Relaxed structures from a DFT study of BH2 adsorbed on Ir(111) precovered with 13.6 F per nm²

They can include metastable forms and reference structures, such as a clean host or a free molecule. Learned potentials proposed many of the starting structures, and made any amorphous part.

A slab (BF14H2Ir96), relaxed in rev-vdW-DF2 with the first 64 atoms held:
113
Lattice="10.9144 0 0 -5.4572 9.4522 0 0 0 27.5" pbc="T T F"
Ir 1.364 0.788 6
Ir 4.093 0.788 6
Ir 6.822 0.788 6
Ir 9.55 0.788 6
Ir 0 3.151 6
Ir 2.729 3.151 6
Ir 5.457 3.151 6
Ir 8.186 3.151 6
Ir -1.364 5.514 6
Ir 1.364 5.514 6
Ir 4.093 5.514 6
Ir 6.822 5.514 6
Ir -2.729 7.877 6
Ir 0 7.877 6
Ir 2.729 7.877 6
Ir 5.457 7.877 6
Ir 0 0 8.228
Ir 2.729 0 8.228
Ir 5.457 0 8.228
Ir 8.186 0 8.228
Ir -1.364 2.363 8.228
Ir 1.364 2.363 8.228
Ir 4.093 2.363 8.228
Ir 6.822 2.363 8.228
Ir -2.729 4.726 8.228
Ir 0 4.726 8.228
Ir 2.729 4.726 8.228
Ir 5.457 4.726 8.228
Ir -4.093 7.089 8.228
Ir -1.364 7.089 8.228
Ir 1.364 7.089 8.228
Ir 4.093 7.089 8.228
Ir 0 1.575 10.456
Ir 2.729 1.575 10.456
Ir 5.457 1.575 10.456
Ir 8.186 1.575 10.456
Ir -1.364 3.938 10.456
Ir 1.364 3.938 10.456
Ir 4.093 3.938 10.456
Ir 6.822 3.938 10.456
Ir -2.729 6.301 10.456
Ir 0 6.301 10.456
Ir 2.729 6.301 10.456
Ir 5.457 6.301 10.456
Ir -4.093 8.665 10.456
Ir -1.364 8.665 10.456
Ir 1.364 8.665 10.456
Ir 4.093 8.665 10.456
Ir 1.364 0.788 12.684
Ir 4.093 0.788 12.684
Ir 6.822 0.788 12.684
Ir 9.55 0.788 12.684
Ir 0 3.151 12.684
Ir 2.729 3.151 12.684
Ir 5.457 3.151 12.684
Ir 8.186 3.151 12.684
Ir -1.364 5.514 12.684
Ir 1.364 5.514 12.684
Ir 4.093 5.514 12.684
Ir 6.822 5.514 12.684
Ir -2.729 7.877 12.684
Ir 0 7.877 12.684
Ir 2.729 7.877 12.684
Ir 5.457 7.877 12.684
Ir 5.45 0.003 14.936
Ir 9.544 2.331 14.906
Ir 1.353 2.377 14.933
Ir 4.08 2.37 14.928
Ir 6.815 2.368 14.936
Ir 2.711 4.729 14.933
Ir 5.454 4.735 14.928
Ir 8.177 4.712 14.906
Ir -1.356 7.104 14.906
Ir 1.389 7.11 14.906
Ir 4.097 7.087 14.936
Ir 6.804 7.099 14.909
Ir -5.453 9.45 14.936
Ir -2.738 9.451 14.927
Ir 8.168 0.011 14.986
Ir -0.029 4.743 14.984
Ir 0.027 1.574 17.068
Ir 2.721 1.583 17.077
Ir 5.429 1.592 17.067
Ir 8.239 1.575 17.131
Ir 1.355 3.944 17.105
Ir 4.083 3.941 17.077
Ir 6.79 3.956 17.074
Ir -2.733 6.304 17.124
Ir 2.744 6.279 17.067
Ir 5.485 6.299 17.083
Ir -4.076 8.642 17.083
Ir 1.392 8.619 17.131
Ir 4.131 8.643 17.083
Ir -1.395 8.684 17.074
Ir -1.37 3.945 17.189
Ir -0.008 6.304 17.188
B -1.437 5.557 18.622
F 7.483 0.408 18.755
F 8.909 2.818 18.81
H -2.745 6.312 18.781
F 0.651 7.42 18.809
F 0.092 1.514 18.964
F 2.718 1.587 18.968
F 5.363 1.629 18.958
F 4.077 3.941 18.968
F 1.325 3.961 19.011
F 6.741 3.976 18.979
F 2.827 6.251 18.964
F 5.496 6.296 18.982
F -4.069 8.633 18.982
F 4.187 8.609 18.977
F -1.438 8.715 18.978
H -1.202 5.422 19.785
